Relaxed structures: C2F4

Hydrostatic pressure was applied to C2F4. The atoms and the lattice relaxed at each pressure.

C2F4 (P21/c), relaxed in HSE06+D3 (VASP):
{"group": "P2_1/c", "cell": {"a": 4.474, "b": 6.224, "c": 6.319, "beta": 118.48}, "sites": [["C", "4e", 0.1171, 0.0279, 0.1087], ["F", "4e", 0.1019, 0.5218, 0.8062], ["F", "4e", 0.3903, 0.1397, 0.1513]]}

C2F4 (P21/c), relaxed in rev-vdW-DF2 (VASP):
{"group": "P2_1/c", "cell": {"a": 4.45, "b": 5.998, "c": 6.266, "beta": 118.54}, "sites": [["C", "4e", 0.1195, 0.0286, 0.1107], ["F", "4e", 0.1002, 0.5191, 0.8119], ["F", "4e", 0.402, 0.141, 0.1545]]}

C2F4 (P21/c), relaxed in r2SCAN+D3(BJ) (VASP):
{"group": "P2_1/c", "cell": {"a": 4.367, "b": 5.885, "c": 6.187, "beta": 118.05}, "sites": [["C", "4e", 0.1196, 0.0296, 0.1106], ["F", "4e", 0.0989, 0.5181, 0.813], ["F", "4e", 0.4042, 0.1442, 0.1537]]}

C2F4 (P21/c), relaxed in BLYP+D3(BJ) (SIESTA):
{"group": "P2_1/c", "cell": {"a": 4.4, "b": 6.092, "c": 6.174, "beta": 117.4}, "sites": [["C", "4e", 0.1205, 0.0289, 0.1142], ["F", "4e", 0.0972, 0.5241, 0.8193], ["F", "4e", 0.4042, 0.1466, 0.1583]]}

C2F4 (P21/c), at 2 GPa, relaxed in HSE06+D3 (VASP):
{"group": "P2_1/c", "cell": {"a": 4.348, "b": 5.858, "c": 6.106, "beta": 118.67}, "sites": [["C", "4e", 0.1213, 0.0293, 0.1124], ["F", "4e", 0.1024, 0.5181, 0.8164], ["F", "4e", 0.4072, 0.1422, 0.1569]]}

C2F4 (P21/c), at 2 GPa, relaxed in rev-vdW-DF2 (VASP):
{"group": "P2_1/c", "cell": {"a": 4.309, "b": 5.719, "c": 6.056, "beta": 118.42}, "sites": [["C", "4e", 0.1238, 0.0298, 0.1139], ["F", "4e", 0.1034, 0.5174, 0.8221], ["F", "4e", 0.417, 0.1442, 0.1577]]}

C2F4 (P21/c), at 2 GPa, relaxed in r2SCAN+D3(BJ) (VASP):
{"group": "P2_1/c", "cell": {"a": 4.248, "b": 5.657, "c": 6.001, "beta": 118.0}, "sites": [["C", "4e", 0.1234, 0.0305, 0.1136], ["F", "4e", 0.1018, 0.5168, 0.8222], ["F", "4e", 0.4172, 0.1469, 0.1571]]}

C2F4 (P21/c), at 2 GPa, relaxed in BLYP+D3(BJ) (SIESTA):
{"group": "P2_1/c", "cell": {"a": 4.287, "b": 5.824, "c": 6.017, "beta": 117.43}, "sites": [["C", "4e", 0.1248, 0.0302, 0.1165], ["F", "4e", 0.1008, 0.5203, 0.8274], ["F", "4e", 0.4182, 0.1487, 0.1596]]}

C2F4 (P21/c), at 4 GPa, relaxed in HSE06+D3 (VASP):
{"group": "P2_1/c", "cell": {"a": 4.244, "b": 5.674, "c": 5.964, "beta": 118.49}, "sites": [["C", "4e", 0.1242, 0.03, 0.1145], ["F", "4e", 0.1041, 0.5173, 0.8231], ["F", "4e", 0.4171, 0.1449, 0.1588]]}

C2F4 (P21/c), at 4 GPa, relaxed in rev-vdW-DF2 (VASP):
{"group": "P2_1/c", "cell": {"a": 4.232, "b": 5.561, "c": 5.948, "beta": 118.29}, "sites": [["C", "4e", 0.1262, 0.0304, 0.1154], ["F", "4e", 0.1051, 0.5166, 0.8273], ["F", "4e", 0.4252, 0.146, 0.159]]}

C2F4 (P21/c), at 4 GPa, relaxed in r2SCAN+D3(BJ) (VASP):
{"group": "P2_1/c", "cell": {"a": 4.178, "b": 5.517, "c": 5.902, "beta": 117.91}, "sites": [["C", "4e", 0.1257, 0.0309, 0.115], ["F", "4e", 0.1037, 0.516, 0.8271], ["F", "4e", 0.4251, 0.1483, 0.1582]]}

C2F4 (P21/c), at 4 GPa, relaxed in BLYP+D3(BJ) (SIESTA):
{"group": "P2_1/c", "cell": {"a": 4.223, "b": 5.65, "c": 5.927, "beta": 117.4}, "sites": [["C", "4e", 0.1274, 0.0307, 0.1177], ["F", "4e", 0.1032, 0.5184, 0.832], ["F", "4e", 0.4268, 0.1493, 0.1601]]}

C2F4 (P21/c), at 6 GPa, relaxed in HSE06+D3 (VASP):
{"group": "P2_1/c", "cell": {"a": 4.184, "b": 5.544, "c": 5.882, "beta": 118.32}, "sites": [["C", "4e", 0.126, 0.0304, 0.1156], ["F", "4e", 0.1053, 0.5169, 0.8269], ["F", "4e", 0.4236, 0.1462, 0.1596]]}

C2F4 (P21/c), at 6 GPa, relaxed in rev-vdW-DF2 (VASP):
{"group": "P2_1/c", "cell": {"a": 4.187, "b": 5.438, "c": 5.879, "beta": 118.34}, "sites": [["C", "4e", 0.1279, 0.0308, 0.1165], ["F", "4e", 0.1063, 0.5154, 0.8308], ["F", "4e", 0.4316, 0.1462, 0.1604]]}

C2F4 (P21/c), at 6 GPa, relaxed in r2SCAN+D3(BJ) (VASP):
{"group": "P2_1/c", "cell": {"a": 4.133, "b": 5.412, "c": 5.834, "beta": 117.93}, "sites": [["C", "4e", 0.1275, 0.0313, 0.1161], ["F", "4e", 0.1052, 0.515, 0.8306], ["F", "4e", 0.4311, 0.1487, 0.1593]]}

C2F4 (P21/c), at 6 GPa, relaxed in BLYP+D3(BJ) (SIESTA):
{"group": "P2_1/c", "cell": {"a": 4.175, "b": 5.532, "c": 5.862, "beta": 117.47}, "sites": [["C", "4e", 0.1296, 0.031, 0.1187], ["F", "4e", 0.1057, 0.5178, 0.8354], ["F", "4e", 0.4334, 0.1497, 0.1609]]}
